Relaxed surfaces of ZrCoGe3 (Pbcm)

Miller indices refer to the conventional cell with roughly a = 11.4 Å, b = 5.4 Å, c = 5.3 Å. A slab's termination, or an adsorbate's site, needn't be the most stable one. Unless it was free, the lattice is the bulk crystal's, which may come from another functional.

A (110) slab with Co2Ge12 beyond the crystal's formula (Co8Ge30Zr6), relaxed in r2SCAN:
44
Lattice="5.3282 0 0 0 12.5231 0 0 0 27.1793" pbc="T T F"
Ge 1.332 5.357 8.274
Ge 3.996 6.531 8.479
Ge 3.996 8.89 9.569
Ge 3.996 3.727 9.724
Ge 2.779 0.81 9.872
Ge 5.213 0.81 9.872
Ge 0.127 10.855 9.936
Ge 2.537 10.855 9.936
Zr 1.332 3.166 10.263
Co 2.668 5.621 10.309
Co 5.324 5.621 10.309
Ge 1.332 7.51 10.611
Co 2.688 9.085 11.732
Co 5.304 9.085 11.732
Ge 3.996 7.014 11.781
Ge 1.332 5.185 12.263
Zr 3.996 11.74 12.268
Ge 0.009 1.741 12.353
Ge 2.655 1.741 12.353
Zr 3.996 4.319 12.669
Ge 1.332 10.81 12.684
Ge 1.332 7.866 13.422
Ge 3.996 9.29 13.761
Zr 1.332 0.314 14.515
Ge 3.996 6.346 14.499
Ge 2.673 2.893 14.831
Ge 5.319 2.893 14.831
Zr 1.332 5.417 14.916
Ge 3.996 11.971 14.921
Ge 1.332 10.142 15.403
Co 0.024 8.071 15.452
Co 2.64 8.071 15.452
Ge 3.996 9.645 16.572
Zr 3.996 1.467 16.921
Co 0.004 11.534 16.875
Co 2.66 11.534 16.875
Ge 2.791 6.302 17.248
Ge 5.201 6.302 17.248
Ge 0.115 3.823 17.313
Ge 2.549 3.823 17.313
Ge 1.332 0.905 17.46
Ge 1.332 8.266 17.615
Ge 1.332 10.625 18.706
Ge 3.996 11.798 18.91

A (110) slab with Ge10 beyond the crystal's formula (Co16Ge58Zr16, net moment 0.1 μB), relaxed in r2SCAN:
90
Lattice="10.6565 0 0 0 12.5231 0 0 0 27.1793" pbc="T T F"
Ge 2.409 8.64 7.999
Ge 1.299 5.966 8.295
Ge 7.17 5.358 8.415
Ge 9.273 11.552 8.537
Ge 4.012 11.656 8.547
Ge 4 6.722 8.631
Ge 9.126 7.04 8.855
Ge 3.97 3.793 9.807
Ge 9.206 3.948 9.771
Zr 1.301 10.641 9.812
Ge 10.649 0.738 9.917
Ge 9.301 9.444 9.852
Ge 3.986 9.549 9.95
Zr 6.626 10.65 9.914
Ge 2.555 0.722 9.951
Ge 5.374 0.745 9.965
Ge 7.914 0.706 9.99
Co 5.393 5.735 10.21
Ge 6.453 7.839 10.19
Zr 6.661 3.251 10.336
Co 2.637 5.706 10.344
Co 10.617 5.756 10.251
Ge 1.36 7.773 10.278
Zr 1.288 3.258 10.35
Co 7.955 5.956 10.63
Ge 4.015 7.042 11.773
Co 7.953 8.929 11.76
Co 0.01 9.071 11.789
Ge 9.495 7.042 11.926
Co 2.646 9.042 11.867
Co 5.263 9.078 11.936
Zr 3.948 11.698 12.026
Zr 9.287 11.671 12.03
Ge 1.298 5.252 12.302
Ge 7.96 1.749 12.411
Ge 10.63 1.732 12.371
Ge 2.621 1.753 12.364
Ge 5.298 1.752 12.376
Ge 6.595 5.242 12.369
Zr 3.977 4.312 12.622
Zr 9.305 4.291 12.63
Ge 1.311 10.901 12.584
Ge 6.65 10.88 12.629
Ge 1.312 7.789 13.367
Ge 6.613 7.771 13.401
Ge 9.332 9.346 13.747
Ge 3.916 9.435 13.855
Zr 1.309 0.33 14.544
Ge 3.973 6.303 14.538
Zr 6.642 0.354 14.563
Ge 9.312 6.252 14.587
Ge 2.636 2.896 14.793
Ge 5.291 2.905 14.787
Ge 7.957 2.907 14.818
Ge 10.614 2.884 14.801
Ge 3.926 11.93 14.823
Ge 9.302 11.921 14.868
Zr 1.299 5.475 15.133
Zr 6.607 5.491 15.17
Ge 6.814 10.102 15.209
Co 2.605 8.098 15.312
Co 8.001 8.093 15.332
Co 10.648 8.118 15.317
Co 5.274 8.228 15.408
Ge 1.351 10.14 15.449
Co 5.305 11.201 16.546
Zr 3.991 1.384 16.832
Zr 9.279 1.391 16.834
Ge 9.357 9.393 16.869
Co 7.949 11.396 16.853
Co 10.612 11.475 16.868
Ge 3.805 9.319 17.061
Co 2.741 11.436 17.052
Ge 2.711 3.905 17.197
Ge 5.249 3.93 17.209
Ge 10.549 3.922 17.216
Ge 7.989 3.914 17.274
Zr 3.962 6.528 17.278
Zr 9.29 6.528 17.35
Ge 1.303 7.614 17.255
Ge 6.653 7.724 17.298
Ge 6.547 0.679 17.41
Ge 1.304 0.855 17.369
Ge 6.499 10.119 18.316
Ge 1.302 10.395 18.539
Ge 1.35 5.495 18.64
Ge 6.599 5.626 18.636
Ge 4.544 11.801 18.774
Ge 9.225 11.182 18.871
Ge 10.343 8.541 19.202

A (110) slab with Ge14 beyond the crystal's formula (Co8Ge38Zr8), relaxed in r2SCAN:
54
Lattice="5.3282 0 0 0 12.5231 0 0 0 27.7372" pbc="T T F"
Ge 2.744 9.826 7.772
Ge 0.133 9.87 7.752
Ge 4.087 6.903 7.888
Ge 1.428 6.232 7.985
Ge 0.093 12.436 8.336
Ge 2.766 12.404 8.329
Ge 1.421 3.605 8.513
Ge 4.103 4.544 9.022
Zr 1.431 8.267 10.004
Ge 4.094 1.567 10.103
Ge 0.118 10.74 10.281
Ge 2.743 10.739 10.289
Ge 4.094 7.466 10.355
Ge 1.432 5.47 10.523
Co 0.113 3.46 10.597
Co 2.743 3.455 10.577
Zr 1.429 0.926 10.651
Ge 4.085 4.74 12.093
Co 0.115 6.71 12.115
Co 2.744 6.715 12.115
Zr 4.094 9.415 12.395
Ge 1.431 2.969 12.564
Ge 0.108 11.974 12.69
Ge 2.753 11.975 12.689
Zr 4.094 1.996 12.907
Ge 1.429 8.544 12.912
Ge 1.431 5.458 13.671
Ge 4.093 7.065 14.066
Ge 4.095 3.979 14.825
Zr 1.432 10.528 14.83
Ge 0.089 0.549 15.047
Ge 2.773 0.548 15.049
Ge 4.096 9.554 15.173
Zr 1.432 3.108 15.342
Co 0.081 5.811 15.621
Co 2.781 5.811 15.623
Ge 1.432 7.783 15.644
Zr 4.097 11.597 17.086
Ge 4.096 7.053 17.215
Co 0.082 9.066 17.151
Co 2.781 9.066 17.151
Ge 1.43 5.057 17.382
Ge 0.08 1.784 17.451
Ge 2.783 1.783 17.452
Ge 1.432 10.956 17.635
Zr 4.095 4.256 17.732
Ge 1.43 7.981 18.718
Ge 4.095 8.916 19.225
Ge 0.105 0.105 19.403
Ge 2.76 0.103 19.405
Ge 1.434 5.621 19.849
Ge 4.097 6.289 19.752
Ge 0.072 2.677 19.973
Ge 2.79 2.675 19.975

A (110) slab with Ge4 beyond the crystal's formula (Co8Ge28Zr8), relaxed in r2SCAN:
44
Lattice="5.3282 0 0 0 12.5231 0 0 0 26.6475" pbc="T T F"
Ge 3.996 1.958 8.035
Ge 1.332 5.791 8.108
Ge 3.996 7.11 8.739
Ge 3.996 3.954 9.563
Ge 3.996 9.647 9.571
Ge 0.062 0.606 9.714
Ge 2.602 0.606 9.714
Zr 1.332 10.573 9.683
Ge 1.332 7.822 9.826
Zr 1.332 3.239 10.069
Co 0.034 5.743 10.174
Co 2.631 5.743 10.174
Co 2.667 9.029 11.542
Co 5.326 9.029 11.542
Ge 3.996 7.051 11.624
Zr 3.996 11.671 11.774
Ge 2.668 1.76 12.098
Ge 5.325 1.76 12.098
Ge 1.332 5.256 12.104
Zr 3.996 4.286 12.388
Ge 1.332 10.866 12.375
Ge 1.332 7.799 13.122
Ge 3.996 9.371 13.525
Zr 1.332 0.361 14.261
Ge 3.996 6.305 14.273
Ge 3.996 11.914 14.545
Ge 0.004 2.887 14.551
Ge 2.66 2.887 14.551
Zr 1.332 5.5 14.874
Ge 1.332 10.12 15.024
Co 0.003 8.141 15.105
Co 2.662 8.141 15.105
Co 2.698 11.428 16.474
Co 5.295 11.428 16.474
Zr 3.996 1.409 16.58
Ge 3.996 9.349 16.822
Ge 2.726 4.041 16.935
Ge 5.266 4.041 16.935
Zr 3.996 6.598 16.965
Ge 1.332 0.693 17.085
Ge 1.332 7.525 17.077
Ge 1.332 10.062 17.91
Ge 3.996 11.381 18.541
Ge 1.332 2.69 18.613

A (110) slab with Ge6 beyond the crystal's formula (Co16Ge54Zr16), relaxed in r2SCAN:
86
Lattice="10.6565 0 0 0 12.5231 0 0 0 27.1793" pbc="T T F"
Ge 6.705 6.016 8.328
Ge 0.877 5.475 8.461
Ge 9.339 11.584 8.617
Ge 9.443 7.005 8.861
Ge 3.978 7.355 9.222
Ge 9.438 3.964 9.734
Ge 4.009 9.844 9.733
Ge 4.025 3.897 9.785
Ge 2.688 0.68 9.921
Ge 5.336 0.685 9.948
Ge 9.342 9.429 9.893
Zr 1.315 10.636 9.935
Zr 6.714 10.672 9.885
Ge 0.101 0.723 9.994
Ge 7.941 0.775 9.96
Ge 1.357 7.843 10.118
Ge 6.719 7.873 10.108
Zr 1.323 3.264 10.324
Zr 6.672 3.285 10.339
Co 8.011 5.712 10.345
Co 2.567 5.753 10.26
Co 5.342 5.799 10.379
Co 10.636 5.934 10.678
Co 5.298 9.011 11.737
Co 2.721 9.054 11.779
Co 7.954 9.083 11.832
Ge 3.942 7.007 11.915
Co 0.007 8.954 11.862
Ge 9.114 7.074 11.967
Zr 9.319 11.677 12.011
Zr 3.997 11.686 12.074
Ge 2.648 1.723 12.317
Ge 5.345 1.743 12.319
Ge 6.651 5.273 12.321
Ge 7.995 1.775 12.389
Ge 10.64 1.76 12.404
Ge 1.378 5.238 12.385
Zr 3.996 4.295 12.633
Zr 9.326 4.303 12.634
Ge 1.325 10.858 12.628
Ge 6.628 10.914 12.589
Ge 1.4 7.761 13.371
Ge 6.61 7.825 13.389
Ge 4.049 9.345 13.792
Ge 9.258 9.408 13.809
Zr 1.333 0.343 14.546
Zr 6.663 0.35 14.546
Ge 4.031 6.255 14.591
Ge 9.335 6.311 14.552
Ge 0.019 2.886 14.776
Ge 2.664 2.871 14.79
Ge 9.281 11.931 14.795
Ge 5.314 2.903 14.861
Ge 8.011 2.923 14.862
Ge 4.008 11.895 14.859
Zr 6.662 5.483 15.106
Zr 1.34 5.492 15.168
Ge 1.545 10.095 15.212
Co 2.705 8.086 15.347
Co 10.651 8.217 15.318
Ge 6.716 10.163 15.265
Co 7.938 8.115 15.403
Co 5.361 8.158 15.442
Co 0.022 11.233 16.503
Zr 3.987 1.361 16.841
Co 5.316 11.368 16.802
Co 2.647 11.457 16.834
Zr 9.336 1.382 16.855
Co 8.093 11.417 16.922
Ge 3.941 9.294 17.074
Ge 9.303 9.325 17.064
Ge 2.717 3.871 17.219
Ge 10.559 3.922 17.186
Ge 5.324 3.96 17.232
Zr 9.344 6.533 17.246
Ge 7.971 3.965 17.258
Zr 3.944 6.496 17.295
Ge 1.317 7.741 17.286
Ge 1.221 0.682 17.446
Ge 6.633 0.748 17.394
Ge 6.648 7.323 17.447
Ge 6.683 9.812 17.957
Ge 1.219 10.163 18.321
Ge 1.319 5.586 18.563
Ge 9.782 11.691 18.72
Ge 3.951 11.154 18.852

A (110) slab with Ge6 beyond the crystal's formula (Co8Ge30Zr8), relaxed in r2SCAN:
46
Lattice="5.3282 0 0 0 12.5231 0 0 0 26.7206" pbc="T T F"
Ge 1.332 6.234 7.689
Ge 1.332 3.58 8.069
Ge 3.996 12.141 8.078
Ge 3.996 4.809 8.815
Ge 3.996 7.363 9.503
Ge 3.996 1.568 9.643
Zr 1.332 8.224 9.641
Ge 0.059 10.779 9.747
Ge 2.605 10.779 9.747
Zr 1.332 0.878 10.075
Co 0.028 3.399 10.149
Co 2.636 3.399 10.149
Ge 1.332 5.403 10.106
Ge 3.996 4.703 11.647
Co 2.684 6.718 11.573
Co 5.309 6.718 11.573
Zr 3.996 9.358 11.863
Ge 1.332 2.883 12.1
Ge 2.669 11.952 12.13
Ge 5.323 11.952 12.13
Zr 3.996 1.97 12.432
Ge 1.332 8.549 12.381
Ge 1.332 5.494 13.169
Ge 3.996 7.03 13.553
Ge 3.996 3.976 14.341
Zr 1.332 10.555 14.29
Ge 0.005 0.573 14.591
Ge 2.659 0.573 14.591
Ge 3.996 9.641 14.622
Zr 1.332 3.167 14.859
Co 0.02 5.807 15.149
Co 2.644 5.807 15.149
Ge 1.332 7.822 15.075
Ge 3.996 7.122 16.615
Co 2.693 9.126 16.574
Co 5.3 9.126 16.574
Zr 3.996 11.646 16.645
Ge 2.723 1.745 16.974
Ge 5.269 1.745 16.974
Zr 3.996 4.3 17.081
Ge 1.332 10.958 17.079
Ge 1.332 5.163 17.219
Ge 1.332 7.716 17.906
Ge 1.332 0.384 18.646
Ge 3.996 8.943 18.653
Ge 3.996 6.29 19.032

A (110) slab with Co2Ge8 beyond the crystal's formula (Co12Ge38Zr10), relaxed in r2SCAN:
60
Lattice="5.3282 0 0 0 12.5231 0 0 0 29.158" pbc="T T F"
Ge 3.996 4.653 7.579
Ge 3.996 1.447 8.225
Ge 3.996 7.287 8.292
Ge 1.332 8.467 8.594
Ge 2.693 10.926 8.566
Ge 5.299 10.926 8.566
Zr 1.332 0.875 8.88
Co 2.676 3.28 8.968
Co 5.316 3.28 8.968
Ge 1.332 5.166 9.012
Co 0.016 6.746 10.231
Co 2.648 6.746 10.231
Ge 3.996 4.72 10.408
Zr 3.996 9.372 10.659
Ge 1.332 2.854 10.898
Ge 0.014 11.933 10.965
Ge 2.65 11.933 10.965
Zr 3.996 1.971 11.233
Ge 1.332 8.523 11.24
Ge 1.332 5.468 11.884
Ge 3.996 7.038 12.249
Ge 3.996 3.973 13.094
Zr 1.332 10.526 13.147
Ge 0.003 0.566 13.404
Ge 2.661 0.566 13.404
Ge 3.996 9.625 13.421
Zr 1.332 3.159 13.622
Co 0.006 5.793 13.825
Co 2.658 5.793 13.825
Ge 1.332 7.767 13.855
Ge 3.996 7.079 15.303
Co 2.67 9.053 15.333
Co 5.323 9.053 15.333
Zr 3.996 11.687 15.536
Ge 1.332 5.221 15.737
Ge 2.667 1.758 15.754
Ge 5.326 1.758 15.754
Zr 3.996 4.32 16.011
Ge 1.332 10.873 16.064
Ge 1.332 7.808 16.909
Ge 3.996 9.378 17.274
Zr 1.332 0.353 17.925
Ge 3.996 6.323 17.918
Ge 2.678 2.913 18.194
Ge 5.314 2.913 18.194
Ge 3.996 11.993 18.26
Zr 1.332 5.474 18.499
Ge 1.332 10.126 18.75
Co 2.68 8.1 18.927
Co 5.312 8.1 18.927
Ge 3.996 9.68 20.145
Co 0.012 11.566 20.189
Co 2.652 11.566 20.189
Zr 3.996 1.448 20.278
Ge 0.029 3.92 20.592
Ge 2.635 3.92 20.592
Ge 3.996 6.379 20.564
Ge 1.332 0.876 20.932
Ge 1.332 7.559 20.865
Ge 1.332 10.194 21.58

A (110) slab with Ge2 beyond the crystal's formula (Co8Ge26Zr8), relaxed in r2SCAN:
42
Lattice="5.3282 0 0 0 12.5231 0 0 0 25.1797" pbc="T T F"
Ge 1.332 3.569 7.378
Ge 3.996 4.775 8.015
Ge 3.996 1.561 8.738
Ge 3.996 7.316 8.832
Zr 1.332 8.302 8.967
Ge 0.01 10.9 8.986
Ge 2.654 10.9 8.986
Ge 1.332 5.516 9.113
Zr 1.332 0.948 9.293
Co 0.02 3.406 9.466
Co 2.644 3.406 9.466
Co 2.665 6.704 10.806
Co 5.328 6.704 10.806
Ge 3.996 4.735 10.906
Zr 3.996 9.339 11.015
Ge 0.007 11.959 11.345
Ge 2.657 11.959 11.345
Ge 1.332 2.921 11.392
Zr 3.996 1.971 11.624
Ge 1.332 8.547 11.658
Ge 1.332 5.467 12.39
Ge 3.996 7.057 12.791
Ge 3.996 3.976 13.523
Zr 1.332 10.552 13.556
Ge 2.671 0.564 13.836
Ge 5.321 0.564 13.836
Ge 3.996 9.602 13.789
Zr 1.332 3.184 14.166
Ge 1.332 7.788 14.275
Co 0.001 5.819 14.374
Co 2.664 5.819 14.374
Co 2.684 9.117 15.714
Co 5.308 9.117 15.714
Zr 3.996 11.575 15.888
Ge 3.996 7.007 16.067
Ge 2.674 1.623 16.195
Ge 5.318 1.623 16.195
Zr 3.996 4.222 16.213
Ge 1.332 5.207 16.348
Ge 1.332 10.962 16.443
Ge 1.332 7.748 17.166
Ge 3.996 8.954 17.804

A (110) slab with Ge6 beyond the crystal's formula (Co16Ge54Zr16), relaxed in r2SCAN:
86
Lattice="5.3282 0 0 0 25.0462 0 0 0 26.7206" pbc="T T F"
Ge 1.332 6.267 7.756
Ge 1.332 3.607 8.123
Ge 1.332 16.089 8.112
Ge 3.996 17.296 8.771
Ge 3.996 4.793 8.861
Ge 3.996 14.059 9.494
Ge 3.996 1.502 9.564
Ge 3.996 7.337 9.559
Ge 3.996 19.854 9.552
Zr 1.332 8.261 9.705
Zr 1.332 20.823 9.688
Ge 0.01 23.413 9.746
Ge 2.654 23.413 9.746
Ge 0.003 10.877 9.759
Ge 2.661 10.877 9.759
Ge 1.332 18.027 9.839
Zr 1.332 0.932 10.044
Zr 1.332 13.452 10.054
Co 0.019 3.399 10.227
Co 2.646 3.399 10.227
Ge 1.332 5.421 10.157
Co 0.022 15.908 10.197
Co 2.642 15.908 10.197
Co 0.003 19.226 11.52
Co 2.661 19.226 11.52
Co 2.683 6.719 11.628
Co 5.309 6.719 11.628
Ge 3.996 17.242 11.638
Ge 3.996 4.729 11.708
Zr 3.996 9.34 11.833
Zr 3.996 21.87 11.792
Ge 0.007 11.949 12.112
Ge 2.657 11.949 12.112
Ge 1.332 15.433 12.126
Ge 0.003 24.48 12.111
Ge 2.661 24.48 12.111
Ge 1.332 2.886 12.165
Zr 3.996 1.979 12.416
Ge 1.332 8.554 12.445
Zr 3.996 14.493 12.388
Ge 1.332 21.069 12.387
Ge 1.332 17.975 13.096
Ge 1.332 5.496 13.232
Ge 3.996 19.55 13.49
Ge 3.996 7.071 13.626
Ge 3.996 3.977 14.334
Zr 1.332 10.553 14.334
Ge 3.996 16.492 14.277
Zr 1.332 23.067 14.306
Ge 2.667 0.566 14.611
Ge 5.325 0.566 14.611
Ge 3.996 9.613 14.596
Ge 2.671 13.097 14.61
Ge 5.321 13.097 14.61
Ge 3.996 22.16 14.558
Zr 1.332 3.177 14.93
Zr 1.332 15.706 14.888
Ge 1.332 20.317 15.014
Ge 1.332 7.804 15.084
Co 0.019 18.327 15.094
Co 2.645 18.327 15.094
Co 2.668 5.82 15.202
Co 5.325 5.82 15.202
Co 2.686 9.138 16.524
Co 5.306 9.138 16.524
Co 2.683 21.647 16.496
Co 5.31 21.647 16.496
Ge 3.996 19.625 16.566
Zr 3.996 11.594 16.668
Zr 3.996 24.115 16.678
Ge 3.996 7.02 16.884
Ge 2.674 1.633 16.976
Ge 5.318 1.633 16.976
Zr 3.996 4.223 17.034
Ge 2.667 14.169 16.963
Ge 5.325 14.169 16.963
Zr 3.996 16.785 17.016
Ge 1.332 5.192 17.17
Ge 1.332 10.987 17.228
Ge 1.332 17.709 17.162
Ge 1.332 23.544 17.158
Ge 1.332 20.253 17.861
Ge 1.332 7.751 17.951
Ge 3.996 8.957 18.61
Ge 3.996 21.438 18.6
Ge 3.996 18.778 18.966

A (110) slab with Ge14Zr2 beyond the crystal's formula (Co16Ge62Zr18), relaxed in r2SCAN:
96
Lattice="5.3282 0 0 0 25.0462 0 0 0 28.0311" pbc="T T F"
Ge 1.271 24.755 7.653
Ge 5.267 22.222 8.111
Ge 2.613 22.254 8.126
Ge 0.027 2.387 8.416
Ge 2.532 2.377 8.409
Zr 3.937 24.801 8.375
Ge 0.849 15.731 8.887
Ge 3.958 9.297 8.966
Ge 3.936 4.583 9.142
Ge 4.141 17.352 9.384
Ge 3.947 7.161 10.226
Ge 4.103 14.223 10.18
Zr 1.3 20.782 10.195
Zr 1.288 8.386 10.313
Ge 2.587 10.987 10.34
Ge 3.936 19.829 10.323
Ge 0.037 10.96 10.377
Ge 3.94 1.424 10.478
Ge 1.439 18.042 10.526
Ge 2.614 23.28 10.468
Ge 5.265 23.27 10.452
Co 2.585 15.945 10.61
Zr 1.274 0.787 10.672
Co 2.603 3.368 10.731
Co 5.278 3.375 10.734
Zr 1.307 13.508 10.756
Ge 1.289 5.268 10.91
Co 5.294 16.174 11.123
Ge 3.942 4.711 12.215
Co 2.623 6.755 12.197
Co 5.281 6.753 12.172
Co 5.292 19.093 12.201
Ge 3.705 17.25 12.345
Co 2.613 19.272 12.34
Zr 3.966 9.406 12.399
Zr 3.93 21.85 12.581
Ge 1.271 2.889 12.696
Ge 2.636 11.968 12.787
Ge 5.316 11.969 12.798
Ge 1.342 15.442 12.83
Ge 2.606 24.477 12.849
Ge 5.261 24.476 12.848
Ge 1.3 8.596 13.005
Zr 3.93 2.026 13.128
Zr 3.963 14.501 13.067
Ge 1.234 21.014 13.057
Ge 1.322 5.519 13.797
Ge 1.279 17.963 13.859
Ge 3.942 7.085 14.177
Ge 3.985 19.528 14.238
Zr 1.266 23.021 14.908
Ge 3.899 4.034 14.978
Zr 1.3 10.546 14.968
Ge 3.964 16.45 15.031
Ge 2.596 0.571 15.187
Ge 5.27 0.571 15.187
Ge 4.007 9.606 15.206
Ge 2.652 13.078 15.239
Ge 5.3 13.078 15.249
Ge 3.935 22.158 15.34
Zr 1.266 3.197 15.455
Zr 1.303 15.641 15.638
Co 5.277 5.776 15.694
Ge 1.042 7.797 15.69
Co 2.628 5.954 15.834
Co 5.287 18.292 15.838
Ge 1.278 20.336 15.821
Co 2.617 18.293 15.864
Co 2.63 8.874 16.913
Ge 3.953 19.78 17.124
Zr 3.972 11.539 17.28
Co 2.614 21.673 17.302
Co 5.268 21.679 17.305
Co 5.249 9.101 17.426
Zr 3.938 24.26 17.363
Ge 4.103 7.006 17.509
Ge 2.601 1.777 17.583
Ge 5.278 1.767 17.567
Ge 1.276 23.623 17.557
Ge 1.271 5.216 17.712
Ge 2.7 14.086 17.659
Ge 5.251 14.061 17.695
Zr 3.952 16.662 17.722
Zr 3.964 4.265 17.84
Ge 1.282 17.886 17.809
Ge 1.438 10.824 17.856
Ge 1.478 7.692 18.651
Ge 1.272 20.464 18.894
Ge 1.292 15.751 19.07
Ge 3.515 9.314 19.15
Ge 2.692 22.661 19.619
Ge 5.196 22.67 19.626
Zr 1.272 0.246 19.66
Ge 2.604 2.825 19.924
Ge 5.278 2.793 19.908
Ge 3.935 0.293 20.383
